Relaxed point defects in SbZn2N3 (Imm2)

Each is one defect in a periodic cell, named by the atoms that it adds and removes. Nearby atoms may have rearranged, and its site needn't be the most stable one. Unless it was free, the lattice is the bulk crystal's, which may come from another functional.

Sb in place of one Zn atom (N27Sb10Zn17, charge +2, atomic moments summing to 0.7 μB), loosely relaxed in r2SCAN+rVV10:
54
Lattice="-4.97 -4.9775 -6.9689 4.97 -4.9775 -6.9689 -4.97 -4.9775 6.9689" pbc="T T T"
Zn -1.664 -8.278 -11.521
Zn 1.656 -8.279 -11.521
N -0.004 -8.305 -10.42
Zn -3.268 -13.223 -9.276
Sb -0.006 -9.953 -9.317
Zn -3.302 -6.7 -9.226
Zn -0.001 -6.711 -9.21
N -1.665 -9.955 -8.109
N -1.663 -6.631 -8.094
N 1.662 -6.628 -8.095
Sb -4.97 -11.662 -6.926
Zn -4.974 -8.219 -6.878
Zn -1.656 -8.238 -6.913
Zn 1.643 -8.236 -6.916
Sb -4.972 -5.077 -6.936
N -3.325 -11.579 -5.751
N -3.316 -8.31 -5.773
N -0.005 -8.306 -5.783
N -3.309 -4.975 -5.776
N -0.003 -4.974 -5.792
N 3.305 -4.973 -5.776
Sb -0.001 -9.942 -4.694
Sb -6.643 -9.878 -4.598
Sb -3.304 -9.88 -4.597
Zn -6.628 -6.693 -4.577
Zn -3.314 -6.693 -4.576
Zn 0 -6.691 -4.619
N -1.642 -6.63 -3.457
N 1.641 -6.631 -3.457
N -1.648 -3.311 -3.464
N 1.637 -3.312 -3.467
N -4.974 -9.96 -3.429
N -1.635 -9.967 -3.448
N -4.971 -6.622 -3.444
Sb -1.708 -4.967 -2.409
Sb 1.703 -4.967 -2.41
Zn -1.707 -8.244 -2.309
Zn -1.667 -1.72 -2.256
Zn -4.972 -8.216 -2.236
N -0.004 -4.99 -1.151
N -0.003 -8.351 -1.103
N -6.645 -8.311 -1.118
N -3.299 -8.309 -1.119
N -3.314 -4.976 -1.143
N 0.001 -1.667 -1.138
Sb -6.622 -9.966 -0.036
Sb -3.322 -9.964 -0.036
Zn -6.572 -6.691 0.021
Zn -3.37 -6.688 0.021
N -4.971 -6.616 1.198
N -1.647 -6.6 1.217
N -1.665 -3.33 1.192
Zn -4.976 -8.239 2.35
N -3.338 -4.99 3.521

One N vacancy (N71Sb24Zn48, charge +1), relaxed in r2SCAN+rVV10:
143
Lattice="9.94 0 -9.2918 9.94 0 9.2918 0 -9.955 -9.2918" pbc="T T T"
Sb 9.937 -9.716 -14.1
Zn 9.941 -6.517 -13.746
N 8.318 -9.94 -12.773
N 11.559 -9.938 -12.777
N 8.274 -6.627 -12.728
N 11.608 -6.625 -12.727
Zn 4.974 -8.235 -11.551
Zn 14.907 -8.236 -11.552
Sb 8.273 -4.971 -11.62
Sb 11.608 -4.97 -11.62
Zn 8.283 -8.257 -11.544
Zn 11.597 -8.256 -11.545
N 3.308 -8.313 -10.421
N 6.624 -8.31 -10.408
N 9.941 -8.307 -10.404
N 13.256 -8.31 -10.409
N 16.572 -8.314 -10.421
N 6.615 -4.986 -10.427
N 9.941 -4.98 -10.425
N 13.266 -4.985 -10.425
N 9.94 -1.644 -10.417
Sb 9.939 -9.953 -9.318
Zn 3.325 -6.682 -9.266
Zn 16.555 -6.685 -9.265
Zn 6.623 -6.707 -9.216
Zn 9.94 -6.704 -9.214
Zn 13.256 -6.708 -9.216
Zn 6.627 -3.257 -9.22
Zn 13.255 -3.256 -9.219
Zn 9.941 -3.249 -9.219
N 18.217 -9.951 -8.122
N 1.662 -9.95 -8.122
N 4.953 -6.628 -8.089
N 8.28 -6.615 -8.084
N 11.601 -6.615 -8.083
N 14.927 -6.629 -8.088
N 8.283 -3.322 -8.086
N 11.598 -3.322 -8.086
Zn 1.922 -8.239 -7.082
Zn 17.958 -8.241 -7.081
Sb 4.975 -4.977 -7.006
Sb 8.288 -4.969 -6.995
Sb 11.592 -4.968 -6.995
Sb 14.905 -4.978 -7.005
Zn 4.983 -8.24 -6.903
Zn 8.282 -8.23 -6.903
Zn 11.599 -8.231 -6.903
Zn 14.899 -8.242 -6.904
Zn 8.304 -1.721 -6.883
Zn 11.576 -1.72 -6.885
N 6.622 -8.314 -5.764
N 9.941 -8.309 -5.77
N 13.259 -8.314 -5.765
N 3.316 -4.986 -5.789
N 6.625 -4.977 -5.79
N 13.256 -4.977 -5.79
N 16.564 -4.987 -5.789
N 9.94 -4.943 -5.779
N 6.627 -1.643 -5.773
N 13.252 -1.643 -5.774
N 3.307 -8.319 -5.736
N 16.573 -8.32 -5.735
N 9.941 -1.531 -5.747
Zn 3.327 -6.69 -4.574
Zn 6.629 -6.697 -4.585
Zn 9.94 -6.688 -4.593
Zn 13.252 -6.698 -4.586
Zn 16.554 -6.691 -4.574
Zn 3.317 -3.257 -4.582
Zn 6.627 -3.257 -4.59
Zn 13.254 -3.257 -4.59
Zn 16.564 -3.257 -4.583
Zn 9.939 -3.158 -4.59
Sb 6.649 -0.025 -4.646
Sb 13.229 -0.023 -4.649
N 8.285 -6.618 -3.453
N 11.595 -6.617 -3.454
N 8.285 -3.315 -3.459
N 11.596 -3.312 -3.46
N 4.974 -0.001 -3.462
N 14.903 0 -3.464
N 4.975 -6.623 -3.441
N 14.906 -6.624 -3.442
N 1.657 -3.344 -3.447
N 4.972 -3.334 -3.448
N 14.909 -3.334 -3.449
N 18.224 -3.345 -3.448
Sb 4.976 -4.976 -2.358
Sb 8.292 -4.964 -2.378
Sb 11.588 -4.962 -2.38
Sb 14.904 -4.976 -2.36
Zn 8.282 -8.234 -2.278
Zn 11.598 -8.233 -2.278
Zn 1.654 -1.722 -2.272
Zn 4.979 -1.726 -2.261
Zn 8.308 -1.694 -2.289
Zn 11.568 -1.691 -2.29
Zn 14.898 -1.726 -2.262
Zn 18.225 -1.722 -2.272
N 6.64 -4.972 -1.153
N 9.94 -4.971 -1.154
N 13.241 -4.97 -1.156
N 9.94 -8.306 -1.139
N 3.311 -1.66 -1.134
N 16.567 -1.661 -1.136
N 6.64 -1.641 -1.134
N 9.939 -1.64 -1.117
N 13.237 -1.64 -1.136
Sb 9.939 -9.948 -0.052
Sb 3.331 -0.014 -0.059
Sb 16.548 -0.016 -0.059
Zn 9.94 -6.688 0.025
Sb 6.633 -0.003 -0.034
Sb 13.245 -0.003 -0.034
Zn 6.631 -3.251 0.053
Zn 9.94 -3.253 0.052
Zn 13.25 -3.25 0.052
N 8.301 -6.621 1.193
N 11.58 -6.62 1.191
N 4.978 -3.334 1.196
N 8.289 -3.338 1.199
N 11.592 -3.337 1.197
N 14.903 -3.333 1.195
N 4.969 -0.003 1.177
N 8.282 0 1.188
N 11.597 0 1.187
N 14.91 -0.005 1.176
Sb 8.27 -4.973 2.289
Sb 11.61 -4.973 2.288
Zn 4.967 -1.723 2.387
Zn 8.281 -1.72 2.385
Zn 11.598 -1.719 2.385
Zn 14.912 -1.724 2.387
N 9.941 -5.015 3.492
N 9.939 -1.652 3.522
N 6.625 -1.65 3.522
N 13.254 -1.65 3.523
Sb 6.619 -0.006 4.613
Sb 9.939 0 4.607
Sb 13.259 -0.006 4.614
Zn 9.941 -3.248 4.717
N 8.282 -0.006 5.82
N 11.597 -0.004 5.82
